Relaxed surfaces of Sr4CaFe5O15 (P4/m)

Miller indices refer to the conventional cell with roughly a = 8.7 Å, c = 3.9 Å. A slab's termination, or an adsorbate's site, needn't be the most stable one. Unless it was free, the lattice is the bulk crystal's, which may come from another functional.

A (001) slab (3 Ca, 15 Fe, 45 O and 12 Sr atoms, net moment 59.3 μB), relaxed in r2SCAN with the first 25 atoms held:
75
Lattice="8.5196 0 0 0 8.5196 0 0 0 24.9289" pbc="T T F"
O 4.26 0 11.512
Fe 2.537 0.847 11.512
O 6.846 0.83 11.512
O 0.83 1.674 11.512
Fe 7.673 2.537 11.512
O 3.387 2.553 11.512
O 5.967 3.387 11.512
O 0 4.26 11.512
Fe 4.26 4.26 11.512
O 2.553 5.132 11.512
Fe 0.847 5.982 11.512
O 5.132 5.967 11.512
O 7.689 6.846 11.512
O 1.674 7.689 11.512
Fe 5.982 7.673 11.512
Ca 0 0 13.417
O 2.516 0.839 13.417
Sr 5.113 1.696 13.417
O 7.68 2.516 13.417
Sr 1.696 3.407 13.417
O 4.26 4.26 13.417
Sr 6.823 5.113 13.417
O 0.839 6.004 13.417
Sr 3.407 6.823 13.417
O 6.004 7.68 13.417
O 4.26 0 7.689
O 6.838 0.837 7.707
Fe 2.553 0.853 7.733
O 0.837 1.682 7.707
O 3.394 2.549 7.678
Fe 7.667 2.553 7.733
O 5.97 3.394 7.678
O 0 4.26 7.689
Fe 4.26 4.26 7.721
O 2.549 5.125 7.678
Fe 0.853 5.967 7.733
O 5.125 5.97 7.678
O 7.683 6.838 7.707
O 1.682 7.683 7.707
Fe 5.967 7.667 7.733
Ca 0 0 9.419
Sr 5.116 1.699 9.53
Sr 1.699 3.404 9.53
Sr 6.821 5.116 9.53
Sr 3.404 6.821 9.53
O 2.524 0.843 9.647
O 7.677 2.524 9.647
O 4.26 4.26 9.642
O 0.843 5.996 9.647
O 5.996 7.677 9.647
O 4.26 0 15.343
O 6.844 0.832 15.321
O 0.832 1.676 15.321
O 3.394 2.548 15.35
O 5.971 3.394 15.35
O 0 4.26 15.343
O 2.548 5.125 15.35
O 5.125 5.971 15.35
O 7.687 6.844 15.321
O 1.676 7.687 15.321
Fe 2.547 0.85 15.356
Fe 7.67 2.547 15.356
Fe 4.26 4.26 15.377
Fe 0.85 5.973 15.356
Fe 5.973 7.67 15.356
Ca 0 0 16.833
Sr 5.141 1.693 17.06
Sr 1.693 3.379 17.06
Sr 6.826 5.141 17.06
Sr 3.379 6.826 17.06
O 2.506 0.832 17.234
O 7.688 2.506 17.234
O 0.832 6.014 17.234
O 6.014 7.688 17.234
O 4.26 4.26 17.268

A (120) slab (3 Ca, 15 Fe, 45 O and 12 Sr atoms, net moment 59.3 μB), relaxed in r2SCAN with the first 25 atoms held:
75
Lattice="3.8116 0 0 0 19.0505 0 0 0 24.9743" pbc="T T F"
O 0 1.875 11.518
Fe 1.906 1.891 11.534
O 1.906 3.81 11.547
O 0 13.335 11.547
Fe 1.906 13.335 11.547
O 1.906 15.253 11.53
O 0 17.175 11.517
Fe 1.906 17.158 11.533
O 1.906 19.045 11.51
O 0 5.745 11.576
Fe 1.906 5.73 11.56
O 1.906 7.626 11.584
O 0 9.496 11.577
Fe 1.906 9.513 11.561
O 1.906 11.418 11.564
O 1.906 1.888 13.44
Sr 0 3.814 13.446
O 1.906 5.752 13.446
Sr 0 19.044 13.448
Ca 0 7.62 13.452
O 1.906 9.488 13.458
Sr 0 11.426 13.458
O 1.906 13.352 13.464
Sr 0 15.247 13.456
O 1.906 17.145 13.452
O 1.906 3.784 7.726
O 0 5.703 7.714
O 1.906 7.615 7.707
O 0 9.521 7.712
O 1.906 11.426 7.708
O 0 13.345 7.702
O 1.906 15.274 7.718
O 1.906 0.004 7.788
O 0 1.861 7.768
Fe 1.906 1.897 7.787
Fe 1.906 5.713 7.76
Fe 1.906 9.521 7.754
Fe 1.906 13.335 7.752
O 0 17.197 7.763
Fe 1.906 17.155 7.785
Ca 0 0.001 9.472
Sr 0 3.803 9.568
Sr 0 7.619 9.565
Sr 0 11.427 9.557
Sr 0 15.25 9.558
O 1.906 1.881 9.69
O 1.906 5.724 9.692
O 1.906 9.518 9.691
O 1.906 13.329 9.676
O 1.906 17.175 9.684
O 0 5.743 15.343
O 1.906 7.619 15.34
O 0 1.899 15.382
Fe 1.906 1.902 15.407
O 1.906 3.823 15.364
Fe 1.906 5.73 15.38
O 0 9.51 15.354
Fe 1.906 9.516 15.387
O 1.906 11.437 15.382
Fe 1.906 13.343 15.411
O 0 13.365 15.397
O 1.906 15.243 15.386
O 0 17.114 15.397
Fe 1.906 17.137 15.413
O 1.906 19.031 15.402
Ca 0 15.24 16.905
Sr 0 3.82 17.081
Sr 0 7.623 17.075
Sr 0 11.439 17.092
Sr 0 19.034 17.107
O 1.906 1.909 17.299
O 1.906 5.729 17.272
O 1.906 9.52 17.279
O 1.906 13.384 17.274
O 1.906 17.086 17.279

A (110) slab (2 Ca, 10 Fe, 30 O and 8 Sr atoms, net moment 39.3 μB), relaxed in r2SCAN with the first 23 atoms held:
50
Lattice="3.8116 0 0 0 12.0486 0 0 0 28.6364" pbc="T T F"
Ca 0 0 11.9
O 0 6.024 11.9
Fe 1.906 6.024 11.9
O 1.906 1.771 12.496
O 1.906 7.849 12.49
Sr 0 3.609 13.11
O 0 9.676 13.086
Fe 1.906 9.655 13.095
O 1.906 5.434 13.724
O 1.906 11.452 13.671
O 0 1.186 14.272
Fe 1.906 1.195 14.293
Sr 0 7.234 14.316
O 1.906 3.012 14.912
O 1.906 9.036 14.912
Fe 1.906 4.829 15.531
Sr 0 10.839 15.509
O 0 4.839 15.552
O 1.906 0.59 16.1
O 1.906 6.62 16.154
Sr 0 2.416 16.715
O 0 8.397 16.739
Fe 1.906 8.417 16.729
O 1.906 11.657 7.861
Sr 0 1.112 8.449
O 1.906 2.971 8.921
Fe 1.906 10.942 9.438
O 0 10.702 9.486
Sr 0 4.751 9.682
O 1.906 6.55 10.11
O 1.906 0.584 10.268
O 0 2.367 10.72
Fe 1.906 2.405 10.693
Sr 0 8.412 10.794
O 1.906 10.116 11.134
O 1.906 4.169 11.319
O 1.906 4.241 17.268
O 1.906 10.251 17.516
Fe 1.906 0.081 17.93
Ca 0 5.927 18.033
O 0 11.95 18.116
O 1.906 7.719 18.425
O 1.906 1.82 18.513
O 0 3.606 19.067
Fe 1.906 3.629 19.073
Sr 0 9.445 19.188
O 1.906 5.315 19.694
O 0 7.029 20.213
Fe 1.906 7.157 20.261
O 1.906 8.777 20.781

A (130) slab (4 Ca, 20 Fe, 60 O and 16 Sr atoms, net moment 78.9 μB), relaxed in r2SCAN with the first 40 atoms held:
100
Lattice="3.8116 0 0 0 26.9414 0 0 0 25.918" pbc="T T F"
Sr 0 4.314 10.926
Fe 1.906 17.771 10.949
O 0 17.757 10.967
O 1.906 2.406 11.193
O 1.906 15.906 11.238
Sr 0 0.532 11.469
O 0 14.043 11.497
Fe 1.906 14.026 11.482
O 1.906 12.124 11.741
O 1.906 25.594 11.741
O 0 10.204 11.986
Fe 1.906 10.222 12
Sr 0 23.715 12.014
O 1.906 8.341 12.244
O 1.906 21.841 12.29
O 0 6.491 12.515
Fe 1.906 6.476 12.533
Sr 0 19.934 12.556
O 1.906 4.59 12.8
O 1.906 18.015 12.83
O 0 2.694 13.088
Fe 1.906 2.694 13.088
Ca 0 16.165 13.088
O 1.906 14.315 13.347
O 1.906 0.799 13.376
Sr 0 12.396 13.62
Fe 1.906 25.853 13.643
O 0 25.839 13.661
O 1.906 10.489 13.887
O 1.906 23.989 13.932
Sr 0 8.614 14.163
O 0 22.126 14.191
Fe 1.906 22.108 14.176
O 1.906 6.735 14.435
O 1.906 20.206 14.435
Sr 0 4.856 14.708
O 0 18.286 14.68
Fe 1.906 18.304 14.694
O 1.906 16.423 14.939
O 1.906 2.982 14.984
O 0 13.774 7.482
Fe 1.906 13.279 7.713
O 1.906 11.48 7.946
O 1.906 25.076 7.934
Ca 0 26.755 8.125
O 0 9.631 8.292
Fe 1.906 9.614 8.312
Sr 0 23.136 8.4
O 1.906 21.262 8.498
O 1.906 7.813 8.565
O 0 5.954 8.798
Fe 1.906 5.952 8.836
O 0 2.002 8.924
O 1.906 4.059 9.029
Sr 0 19.383 8.972
O 1.906 17.538 9.089
Fe 1.906 2.26 9.284
O 1.906 0.298 9.403
Sr 0 15.627 9.407
O 1.906 13.844 9.519
Sr 0 11.783 9.836
Fe 1.906 25.289 9.827
O 0 25.313 9.854
O 1.906 23.421 10.093
O 1.906 9.957 10.175
Ca 0 8.036 10.298
O 0 21.54 10.383
Fe 1.906 21.528 10.368
O 1.906 6.222 10.701
O 1.906 19.662 10.69
O 0 14.573 15.208
Sr 0 1.1 15.321
Fe 1.906 14.564 15.262
O 1.906 12.661 15.489
O 1.906 26.118 15.463
O 0 10.807 15.784
Fe 1.906 10.757 15.828
Ca 0 24.321 15.881
O 1.906 8.971 16.025
O 1.906 22.443 15.979
O 0 7.053 16.254
Fe 1.906 6.873 16.487
O 1.906 18.481 16.507
Sr 0 20.511 16.469
O 1.906 5.055 16.642
Sr 0 16.694 16.669
O 0 3.213 16.928
Fe 1.906 3.203 16.871
O 1.906 14.818 17.108
O 1.906 1.32 17.172
Sr 0 12.903 17.207
Fe 1.906 26.418 17.35
O 0 26.408 17.361
O 1.906 11.082 17.647
O 1.906 24.637 17.647
Sr 0 9.046 17.766
Fe 1.906 22.73 17.846
O 0 22.859 17.811
O 1.906 7.436 18.102
O 1.906 21.082 18.201
